Relaxed structures: Fm-3m Li2O(111) on P-3m1 Ba5Nb4O15(0001)

3 cells of Li2O(111) on 1 of Ba5Nb4O15(0001), with [11-2] along [11-20]; the film is strained by +3.5% and +3.5% in the plane and −1.5% along its normal. The learned potential PET-MAD placed the film on the substrate, for up to three pairs of terminations. DFT then relaxed up to 6 Å on each side of the interface, with the rest of the substrate held and the rest of the film rigid, and the same atoms of each slab alone.

The interface (10 Ba, 42 Li, 8 Nb and 51 O atoms), relaxed in r2SCAN+rVV10:
111
Lattice="5.789 0 0 -2.8945 5.0134 0 0 0 53.76" pbc="T T F"
Ba 0.001 3.347 6.848
O 1.411 0.825 7.103
O 4.366 0.81 7.107
O 2.9 3.378 7.108
Nb 0 0.001 7.921
Ba 2.894 1.672 9.163
O -0.001 1.716 9.416
O -1.408 4.158 9.415
O 1.41 4.155 9.418
Nb 0 3.344 10.461
Ba 0 0 11.693
O 2.894 0 11.693
O -1.447 2.507 11.693
O 1.447 2.507 11.693
Nb 2.894 1.671 12.931
O 1.469 0.848 13.955
O 4.32 0.848 13.955
O 2.894 3.317 13.955
Ba 0 3.342 14.15
Nb 0 0 15.427
O 0 1.647 16.254
O -1.469 4.19 16.254
O 1.468 4.19 16.254
Ba 2.894 1.671 16.732
Ba 0 3.342 18.408
O 1.426 0.823 18.885
O 4.363 0.823 18.885
O 2.894 3.367 18.885
Nb 0 0 19.713
Ba 2.894 1.671 20.99
O 0 1.696 21.184
O -1.426 4.165 21.184
O 1.426 4.165 21.184
Nb 0 3.342 22.208
Ba 0 0 23.446
O 2.894 0 23.446
O -1.447 2.507 23.446
O 1.447 2.507 23.446
Nb 2.892 1.675 24.694
O 1.468 0.854 25.719
O 4.337 0.86 25.713
O 2.889 3.329 25.684
Ba -0.003 3.327 25.858
Nb 2.875 5.008 27.191
O -1.492 4.151 27.975
O 1.438 4.169 27.979
O 0.018 1.617 28.096
Ba 2.955 1.525 28.547
Li -0.102 3.45 29.031
Li 0.241 1.666 30.361
Li 3.185 3.636 30.522
O 2.16 1.952 30.808
O -0.737 3.333 30.794
O 5.206 0.159 30.958
Li 1.125 3.688 31.398
Li 1.494 0.164 31.466
Li 4.094 1.638 31.499
Li 5.199 0.123 32.815
Li 2.169 1.92 32.779
Li -0.699 3.398 32.775
O 1.298 0.143 33.418
O 4.132 1.816 33.434
O 1.237 3.496 33.423
Li 3.182 0.146 34.044
Li 0.295 1.817 34.084
Li 3.201 3.477 34.088
Li 1.26 0.143 35.365
Li 4.155 1.814 35.365
Li 1.26 3.485 35.365
O 3.19 0.143 36.014
O 0.295 1.814 36.014
O 3.19 3.485 36.014
Li 5.12 0.143 36.663
Li 2.225 1.814 36.663
Li -0.669 3.485 36.663
Li 3.19 0.143 37.962
Li 0.295 1.814 37.962
Li 3.19 3.485 37.962
O 5.12 0.143 38.611
O 2.225 1.814 38.611
O -0.669 3.485 38.611
Li 1.26 0.143 39.26
Li 4.155 1.814 39.26
Li 1.26 3.485 39.26
Li 5.12 0.143 40.559
Li 2.225 1.814 40.559
Li -0.669 3.485 40.559
O 1.26 0.143 41.208
O 4.155 1.814 41.208
O 1.26 3.485 41.208
Li 3.19 0.143 41.857
Li 0.295 1.814 41.857
Li 3.19 3.485 41.857
Li 1.261 0.142 43.144
Li 4.156 1.813 43.144
Li 1.261 3.484 43.144
O 3.194 0.143 43.784
O 0.3 1.814 43.784
O 3.194 3.485 43.784
Li 5.118 0.141 44.425
Li 2.223 1.812 44.425
Li -0.671 3.483 44.425
Li 3.192 0.145 45.717
Li 0.298 1.816 45.717
Li 3.192 3.487 45.717
O 5.119 0.141 46.363
O 2.225 1.812 46.363
O -0.67 3.483 46.363
Li 1.258 0.142 46.965
Li 4.152 1.813 46.965
Li 1.258 3.484 46.965

The strained slab of Fm-3m Li2O(111) alone (42 Li and 21 O atoms), relaxed in r2SCAN+rVV10:
63
Lattice="5.789 0 0 -2.8945 5.0134 0 0 0 30.24" pbc="T T F"
Li 3.193 0.108 6.745
Li 0.298 1.78 6.745
Li 3.193 3.451 6.745
O 5.122 0.109 7.342
O 2.228 1.78 7.342
O -0.667 3.451 7.342
Li 1.262 0.109 7.994
Li 4.157 1.78 7.994
Li 1.262 3.451 7.994
Li 5.122 0.109 9.292
Li 2.227 1.78 9.292
Li -0.667 3.451 9.292
O 1.262 0.11 9.936
O 4.157 1.781 9.936
O 1.262 3.452 9.936
Li 3.192 0.11 10.581
Li 0.297 1.781 10.581
Li 3.192 3.452 10.581
Li 1.262 0.11 11.874
Li 4.156 1.782 11.874
Li 1.262 3.453 11.874
O 3.192 0.11 12.523
O 0.297 1.782 12.523
O 3.192 3.453 12.523
Li 5.121 0.11 13.172
Li 2.227 1.782 13.172
Li -0.668 3.453 13.172
Li 3.192 0.11 14.471
Li 0.297 1.782 14.471
Li 3.192 3.453 14.471
O 5.121 0.11 15.12
O 2.227 1.782 15.12
O -0.668 3.453 15.12
Li 1.262 0.11 15.769
Li 4.156 1.782 15.769
Li 1.262 3.453 15.769
Li 5.121 0.11 17.067
Li 2.227 1.782 17.067
Li -0.668 3.453 17.067
O 1.262 0.11 17.717
O 4.156 1.782 17.717
O 1.262 3.453 17.717
Li 3.192 0.11 18.366
Li 0.297 1.782 18.366
Li 3.192 3.453 18.366
Li 1.263 0.11 19.653
Li 4.157 1.781 19.653
Li 1.263 3.452 19.653
O 3.196 0.111 20.293
O 0.301 1.782 20.293
O 3.196 3.453 20.293
Li 5.119 0.109 20.934
Li 2.225 1.78 20.934
Li -0.67 3.451 20.934
Li 3.194 0.113 22.226
Li 0.299 1.784 22.226
Li 3.194 3.455 22.226
O 5.121 0.109 22.872
O 2.227 1.78 22.872
O -0.668 3.451 22.872
Li 1.259 0.11 23.473
Li 4.154 1.781 23.473
Li 1.259 3.452 23.473
